Relaxed structures from a DFT study of monolayer BN on a polar monolayer of α-In2Se3-type Al2Se3; √7×√7 on √3×√3 cells, rotated by 11°, the polar layer strained to fit

They can include metastable forms, forms that only their symmetry keeps from distorting, and reference structures, such as a clean host or a free molecule. Many lattices were held, and may come from another functional.

A free-standing sheet (1 B and 1 N atoms), relaxed in r2SCAN+rVV10 with the lattice free:
2
Lattice="2.1632 -1.2489 0 2.1632 1.2489 0 0 0 14" pbc="T T F"
N 0 0 7
B 1.442 0 7

A free-standing sheet (2 Al and 3 Se atoms), relaxed in r2SCAN+rVV10 with the lattice free:
5
Lattice="3.2459 -1.874 0 3.2459 1.874 0 0 0 21" pbc="T T F"
Se 0 0 7.396
Al 2.164 0 8.51
Se 2.164 0 10.811
Al 4.328 0 12.398
Se 0 0 13.603

A free-standing sheet (2 Al and 3 Se atoms), relaxed in r2SCAN+rVV10:
5
Lattice="3.3044 -1.9078 0 3.3044 1.9078 0 0 0 21" pbc="T T F"
Se 0 0 7.43
Al 2.203 0 8.512
Se 2.203 0 10.815
Al 4.406 0 12.39
Se 0 0 13.572

A free-standing sheet (1 B and 1 N atoms), relaxed in rev-vdW-DF2 with the lattice free:
2
Lattice="2.1726 -1.2544 0 2.1726 1.2544 0 0 0 14" pbc="T T F"
N 0 0 7
B 1.448 0 7

A free-standing sheet (2 Al and 3 Se atoms), relaxed in rev-vdW-DF2 with the lattice free:
5
Lattice="3.2604 -1.8824 0 3.2604 1.8824 0 0 0 21" pbc="T T F"
Se 0 0 7.36
Al 2.174 0 8.499
Se 2.174 0 10.822
Al 4.347 0 12.406
Se 0 0 13.633

A free-standing sheet (2 Al and 3 Se atoms), relaxed in rev-vdW-DF2:
5
Lattice="3.3187 -1.9161 0 3.3187 1.9161 0 0 0 21" pbc="T T F"
Se 0 0 7.397
Al 2.212 0 8.503
Se 2.212 0 10.83
Al 4.425 0 12.401
Se 0 0 13.605

A free-standing sheet (6 Al, 7 B, 7 N and 9 Se atoms), loosely relaxed in rev-vdW-DF2:
29
Lattice="5.7482 -3.3187 0 5.7482 3.3187 0 0 0 24" pbc="T T F"
Se 3.832 -2.213 7.164
Se 1.915 1.106 7.164
Se 5.748 1.107 7.164
Al 0 0 8.271
Al 3.832 0 8.269
Al 7.664 0 8.27
Se 0 0 10.598
Se 3.832 0 10.595
Se 7.664 0 10.597
Al 1.916 -1.105 12.166
Al 5.748 -1.107 12.166
Al 3.833 2.212 12.166
Se 3.83 -2.211 13.373
Se 1.918 1.108 13.373
Se 5.748 1.103 13.373
B 4.106 -1.423 16.833
N 2.737 -0.948 16.826
B 6.569 -0.949 16.831
N 5.201 -0.474 16.826
B 9.033 -0.474 16.831
N 7.664 0 16.817
B 2.463 0.474 16.833
B 4.927 0.948 16.833
N 3.558 1.422 16.826
B 7.39 1.423 16.831
N 6.843 -2.371 16.853
B 0 0 16.857
N 10.128 0.474 16.853
N 6.022 1.897 16.853

A free-standing sheet (6 Al, 7 B, 7 N and 9 Se atoms), loosely relaxed in rev-vdW-DF2:
29
Lattice="5.7482 -3.3187 0 5.7482 3.3187 0 0 0 24" pbc="T T F"
Se 1.916 -1.106 7.164
Se 5.748 -1.107 7.164
Se 3.832 2.213 7.164
Al 3.832 -2.212 8.27
Al 1.917 1.106 8.27
Al 5.748 1.106 8.27
Se 3.831 -2.211 10.597
Se 1.918 1.107 10.597
Se 5.748 1.105 10.597
Al 0 0 12.162
Al 3.832 0 12.169
Al 7.664 0 12.167
Se 5.749 -1.109 13.373
Se 9.582 -1.104 13.373
Se 7.661 2.213 13.373
N 6.843 -2.371 16.825
B 4.106 -1.422 16.846
B 6.569 -0.948 16.83
B 9.033 -0.475 16.83
B 0 0 16.823
N 7.664 0 16.82
B 2.464 0.474 16.846
N 10.128 0.474 16.825
B 4.927 0.948 16.846
B 7.391 1.423 16.83
N 6.022 1.896 16.825
N 2.738 -0.948 16.853
N 5.2 -0.474 16.853
N 3.558 1.422 16.853

A free-standing sheet (6 Al, 7 B, 7 N and 9 Se atoms), relaxed in r2SCAN+rVV10:
29
Lattice="5.7234 -3.3044 0 5.7234 3.3044 0 0 0 24" pbc="T T F"
Se 0 0 7.183
Se 3.816 0 7.182
Se 7.631 0 7.183
Al 1.908 -1.101 8.265
Al 5.723 -1.101 8.265
Al 3.816 2.203 8.265
Se 1.908 -1.101 10.568
Se 5.723 -1.101 10.568
Se 3.816 2.203 10.568
Al 3.816 -2.202 12.141
Al 1.908 1.101 12.141
Al 5.722 1.101 12.141
Se 0 0 13.324
Se 3.816 0 13.326
Se 7.631 0 13.323
N 6.814 -2.36 16.81
B 4.088 -1.416 16.807
N 2.725 -0.944 16.809
B 6.542 -0.944 16.824
N 5.179 -0.472 16.809
B 8.993 -0.472 16.824
B 0 0 16.804
B 2.453 0.472 16.807
N 10.084 0.472 16.81
B 4.906 0.944 16.807
N 3.543 1.417 16.809
B 7.359 1.415 16.824
N 5.996 1.888 16.81
N 7.631 0 16.853

A free-standing sheet (6 Al, 7 B, 7 N and 9 Se atoms), loosely relaxed in rev-vdW-DF2:
29
Lattice="5.7482 -3.3187 0 5.7482 3.3187 0 0 0 24" pbc="T T F"
Se 1.916 -1.106 7.156
Se 5.748 -1.107 7.156
Se 3.832 2.213 7.156
Al 0 0 8.361
Al 3.832 0 8.36
Al 7.664 0 8.361
Se 3.832 -2.212 9.931
Se 1.917 1.106 9.931
Se 5.748 1.106 9.931
Al 3.832 -2.212 12.258
Al 1.917 1.106 12.258
Al 5.748 1.106 12.258
Se 5.75 -1.108 13.365
Se 9.581 -1.104 13.365
Se 7.662 2.212 13.365
N 6.843 -2.371 16.832
B 6.569 -0.948 16.838
B 9.033 -0.475 16.838
B 0 0 16.831
N 7.664 0 16.828
N 10.128 0.474 16.832
B 7.391 1.423 16.838
N 6.022 1.896 16.832
B 4.106 -1.422 16.854
N 2.737 -0.948 16.862
N 5.2 -0.474 16.862
B 2.464 0.474 16.854
B 4.927 0.948 16.854
N 3.559 1.422 16.862

A free-standing sheet (6 Al, 7 B, 7 N and 9 Se atoms), loosely relaxed in rev-vdW-DF2:
29
Lattice="5.7482 -3.3187 0 5.7482 3.3187 0 0 0 24" pbc="T T F"
Se 3.832 -2.213 7.156
Se 1.916 1.106 7.156
Se 5.748 1.107 7.156
Al 1.916 -1.106 8.361
Al 5.748 -1.106 8.361
Al 3.832 2.213 8.361
Se 0 0 9.934
Se 3.832 0 9.929
Se 7.664 0 9.932
Al 0 0 12.261
Al 3.832 0 12.254
Al 7.664 0 12.258
Se 3.831 -2.21 13.365
Se 1.919 1.106 13.365
Se 5.747 1.104 13.365
B 4.106 -1.423 16.841
N 2.737 -0.948 16.834
B 6.569 -0.949 16.839
N 5.201 -0.474 16.834
B 9.033 -0.474 16.839
N 7.664 0 16.824
B 2.463 0.474 16.841
B 4.927 0.948 16.841
N 3.558 1.423 16.834
B 7.39 1.423 16.839
N 6.843 -2.371 16.861
B 0 0 16.866
N 10.128 0.474 16.861
N 6.022 1.897 16.861

A free-standing sheet (6 Al, 7 B, 7 N and 9 Se atoms), relaxed in r2SCAN+rVV10:
29
Lattice="5.7234 -3.3044 0 5.7234 3.3044 0 0 0 24" pbc="T T F"
Se 0 0 7.169
Se 3.816 0 7.169
Se 7.631 0 7.17
Al 3.816 -2.203 8.352
Al 1.908 1.101 8.352
Al 5.723 1.102 8.352
Se 1.908 -1.101 9.927
Se 5.723 -1.102 9.927
Se 3.816 2.203 9.927
Al 1.908 -1.1 12.23
Al 5.722 -1.102 12.23
Al 3.816 2.202 12.23
Se 0 0 13.313
Se 3.816 0 13.313
Se 7.631 0 13.31
N 6.814 -2.36 16.824
B 4.088 -1.416 16.82
N 2.725 -0.944 16.822
B 6.542 -0.944 16.838
N 5.179 -0.472 16.822
B 8.993 -0.472 16.838
B 0 0 16.818
B 2.453 0.472 16.82
N 10.084 0.472 16.824
B 4.906 0.944 16.82
N 3.543 1.417 16.822
B 7.359 1.415 16.838
N 5.996 1.888 16.824
N 7.631 0 16.866

A free-standing sheet (6 Al, 7 B, 7 N and 9 Se atoms), relaxed in rev-vdW-DF2:
29
Lattice="5.7482 -3.3187 0 5.7482 3.3187 0 0 0 24" pbc="T T F"
Se 0 0 7.164
Se 3.832 0 7.163
Se 7.664 0 7.165
Al 1.916 -1.106 8.27
Al 5.748 -1.106 8.27
Al 3.832 2.212 8.27
Se 1.916 -1.106 10.597
Se 5.748 -1.106 10.597
Se 3.832 2.212 10.597
Al 3.833 -2.211 12.167
Al 1.917 1.105 12.167
Al 5.747 1.106 12.167
Se 0 0 13.372
Se 3.832 0 13.376
Se 7.664 0 13.371
N 6.843 -2.37 16.828
B 4.106 -1.422 16.824
N 2.737 -0.948 16.826
B 6.57 -0.948 16.842
N 5.201 -0.474 16.826
B 9.032 -0.474 16.842
B 0 0 16.821
B 2.464 0.474 16.824
N 10.127 0.474 16.828
B 4.927 0.948 16.824
N 3.558 1.423 16.826
B 7.39 1.422 16.842
N 6.022 1.896 16.828
N 7.664 0 16.869

A free-standing sheet (6 Al, 7 B, 7 N and 9 Se atoms), relaxed in rev-vdW-DF2:
29
Lattice="5.7482 -3.3187 0 5.7482 3.3187 0 0 0 24" pbc="T T F"
Se 0 0 7.154
Se 3.832 0 7.154
Se 7.664 0 7.155
Al 3.832 -2.212 8.359
Al 1.916 1.106 8.359
Al 5.748 1.106 8.359
Se 1.916 -1.106 9.929
Se 5.748 -1.107 9.929
Se 3.833 2.212 9.929
Al 1.917 -1.105 12.256
Al 5.747 -1.107 12.256
Al 3.833 2.211 12.256
Se 0 0 13.364
Se 3.832 0 13.365
Se 7.664 0 13.36
N 6.843 -2.37 16.838
B 4.106 -1.422 16.835
N 2.737 -0.948 16.836
N 5.201 -0.474 16.836
B 0 0 16.832
B 2.464 0.474 16.835
N 10.127 0.474 16.838
B 4.927 0.948 16.835
N 3.558 1.423 16.836
N 6.022 1.896 16.838
B 6.57 -0.948 16.853
B 9.032 -0.474 16.853
N 7.664 0 16.88
B 7.39 1.421 16.853

A free-standing sheet (1 B and 1 N atoms), relaxed in optB86b-vdW with the lattice free:
2
Lattice="2.1739 -1.2551 0 2.1739 1.2551 0 0 0 14" pbc="T T F"
N 0 0 7
B 1.449 0 7

A free-standing sheet (2 Al and 3 Se atoms), relaxed in optB86b-vdW with the lattice free:
5
Lattice="3.2573 -1.8806 0 3.2573 1.8806 0 0 0 21" pbc="T T F"
Se 0 0 7.359
Al 2.172 0 8.499
Se 2.172 0 10.823
Al 4.343 0 12.405
Se 0 0 13.634

A free-standing sheet (2 Al and 3 Se atoms), relaxed in optB86b-vdW:
5
Lattice="3.3207 -1.9172 0 3.3207 1.9172 0 0 0 21" pbc="T T F"
Se 0 0 7.399
Al 2.214 0 8.505
Se 2.214 0 10.831
Al 4.428 0 12.4
Se 0 0 13.603

A free-standing sheet (6 Al, 7 B, 7 N and 9 Se atoms), relaxed in optB86b-vdW:
29
Lattice="5.7516 -3.3207 0 5.7516 3.3207 0 0 0 24" pbc="T T F"
Se 0 0 7.169
Se 3.834 0 7.168
Se 7.669 0 7.17
Al 1.917 -1.106 8.275
Al 5.751 -1.107 8.275
Al 3.835 2.213 8.275
Se 1.917 -1.107 10.601
Se 5.751 -1.107 10.601
Se 3.834 2.214 10.601
Al 3.835 -2.213 12.169
Al 1.918 1.106 12.169
Al 5.75 1.107 12.169
Se 0 0 13.374
Se 3.834 0 13.377
Se 7.669 0 13.372
N 6.847 -2.372 16.822
B 4.108 -1.423 16.819
N 2.739 -0.949 16.82
B 6.574 -0.948 16.837
N 5.204 -0.475 16.82
B 9.038 -0.474 16.837
B 0 0 16.816
B 2.465 0.474 16.819
N 10.133 0.474 16.822
B 4.93 0.949 16.819
N 3.56 1.424 16.82
B 7.395 1.422 16.837
N 6.026 1.897 16.822
N 7.669 0 16.865

A free-standing sheet (6 Al, 7 B, 7 N and 9 Se atoms), relaxed in optB86b-vdW:
29
Lattice="5.7516 -3.3207 0 5.7516 3.3207 0 0 0 24" pbc="T T F"
Se 0 0 7.159
Se 3.834 0 7.159
Se 7.669 0 7.16
Al 3.835 -2.214 8.363
Al 1.917 1.106 8.363
Al 5.751 1.107 8.363
Se 1.917 -1.106 9.932
Se 5.751 -1.107 9.932
Se 3.835 2.213 9.932
Al 1.918 -1.105 12.258
Al 5.75 -1.107 12.258
Al 3.835 2.213 12.258
Se 0 0 13.365
Se 3.834 0 13.366
Se 7.669 0 13.361
N 6.847 -2.372 16.832
B 4.108 -1.423 16.829
N 2.738 -0.949 16.831
B 6.574 -0.948 16.848
N 5.204 -0.475 16.831
B 9.037 -0.474 16.848
B 0 0 16.826
B 2.465 0.474 16.829
N 10.133 0.475 16.832
B 4.93 0.949 16.829
N 3.56 1.424 16.831
B 7.395 1.422 16.848
N 6.026 1.897 16.832
N 7.669 0 16.877
